Relaxed crystal structures

NiSiSe (P213), relaxed in PBE:
{"group": "P2_13", "cell": {"a": 5.724}, "sites": [["Ni", "4a", 0.0082, 0.0082, 0.0082], ["Si", "4a", 0.6163, 0.6163, 0.6163], ["Se", "4a", 0.3741, 0.3741, 0.3741]]}

Ni6AlSe2 (I-4m2), relaxed in PBE:
{"group": "I-4m2", "cell": {"a": 3.644, "c": 18.949}, "sites": [["Al", "2a", 0, 0, 0], ["Ni", "2b", 0, 0, 0.5], ["Ni", "4f", 0, 0.5, 0.0934], ["Ni", "4f", 0, 0.5, 0.9052], ["Ni", "2c", 0, 0.5, 0.25], ["Se", "4e", 0, 0, 0.1755]]}

Ni6AlSe2 (I-4m2), no spin, relaxed in PBE:
{"group": "I-4m2", "cell": {"a": 3.664, "c": 18.607}, "sites": [["Ni", "2a", 0, 0, 0], ["Al", "2b", 0, 0, 0.5], ["Ni", "4f", 0, 0.5, 0.0924], ["Ni", "4f", 0, 0.5, 0.9061], ["Ni", "2c", 0, 0.5, 0.25], ["Se", "4e", 0, 0, 0.1735]]}

Ni3SeS (R3), relaxed in PBE:
{"group": "R3", "cell": {"a": 5.884, "c": 7.171}, "sites": [["Ni", "9b", 0.2599, 0.0166, 0], ["Se", "3a", 0, 0, 0.2641], ["S", "3a", 0, 0, 0.7601]]}

Ni6Fe3Se4S4 (R3m), relaxed in PBE:
{"group": "R3m", "cell": {"a": 7.15, "c": 17.637}, "sites": [["Fe", "3a", 0, 0, 0.994], ["Fe", "3a", 0, 0, 0.3726], ["Fe", "3a", 0, 0, 0.6207], ["Ni", "9b", 0.1632, 0.8368, 0.4651], ["Ni", "9b", 0.8303, 0.1697, 0.5457], ["Se", "9b", 0.1568, 0.8432, 0.0753], ["S", "9b", 0.8389, 0.1611, 0.9238], ["S", "3a", 0, 0, 0.2544], ["Se", "3a", 0, 0, 0.7476]]}

Ni6Mn3Se4S4 (R3m), relaxed in PBE:
{"group": "R3m", "cell": {"a": 7.252, "c": 17.754}, "sites": [["Mn", "3a", 0, 0, 0.994], ["Mn", "3a", 0, 0, 0.3685], ["Mn", "3a", 0, 0, 0.6248], ["Ni", "9b", 0.1606, 0.8394, 0.466], ["Ni", "9b", 0.8333, 0.1667, 0.5463], ["Se", "9b", 0.1559, 0.8441, 0.0765], ["S", "9b", 0.841, 0.159, 0.9243], ["S", "3a", 0, 0, 0.2455], ["Se", "3a", 0, 0, 0.7569]]}

Ni6Mn3Se4S4 (R3m), no spin, relaxed in PBE:
{"group": "R3m", "cell": {"a": 7.187, "c": 17.571}, "sites": [["Mn", "3a", 0, 0, 0.994], ["Mn", "3a", 0, 0, 0.3724], ["Mn", "3a", 0, 0, 0.622], ["Ni", "9b", 0.162, 0.838, 0.4661], ["Ni", "9b", 0.8298, 0.1702, 0.5457], ["Se", "9b", 0.1559, 0.8441, 0.0754], ["S", "9b", 0.8397, 0.1603, 0.9255], ["S", "3a", 0, 0, 0.2545], ["Se", "3a", 0, 0, 0.7489]]}

NiBSe (P213), relaxed in PBE:
{"group": "P2_13", "cell": {"a": 5.353}, "sites": [["Ni", "4a", 0.0335, 0.0335, 0.0335], ["B", "4a", 0.6041, 0.6041, 0.6041], ["Se", "4a", 0.3846, 0.3846, 0.3846]]}

NiCSe (P213), no spin, relaxed in PBE:
{"group": "P2_13", "cell": {"a": 5.251}, "sites": [["Ni", "4a", 0.0305, 0.0305, 0.0305], ["C", "4a", 0.6065, 0.6065, 0.6065], ["Se", "4a", 0.3946, 0.3946, 0.3946]]}

Ni3Si3Se2S (Pmn21), relaxed in PBE:
{"group": "Pmn2_1", "cell": {"a": 10.499, "b": 4.732, "c": 5.637}, "sites": [["Ni", "2a", 0, 0.752, 0.003], ["Ni", "4b", 0.3384, 0.7423, -0.0072], ["Si", "2a", 0, 0.5629, 0.6181], ["Si", "4b", 0.3328, 0.5338, 0.6254], ["S", "2a", 0, 0.9473, 0.3756], ["Se", "4b", 0.3322, 0.9431, 0.375]]}
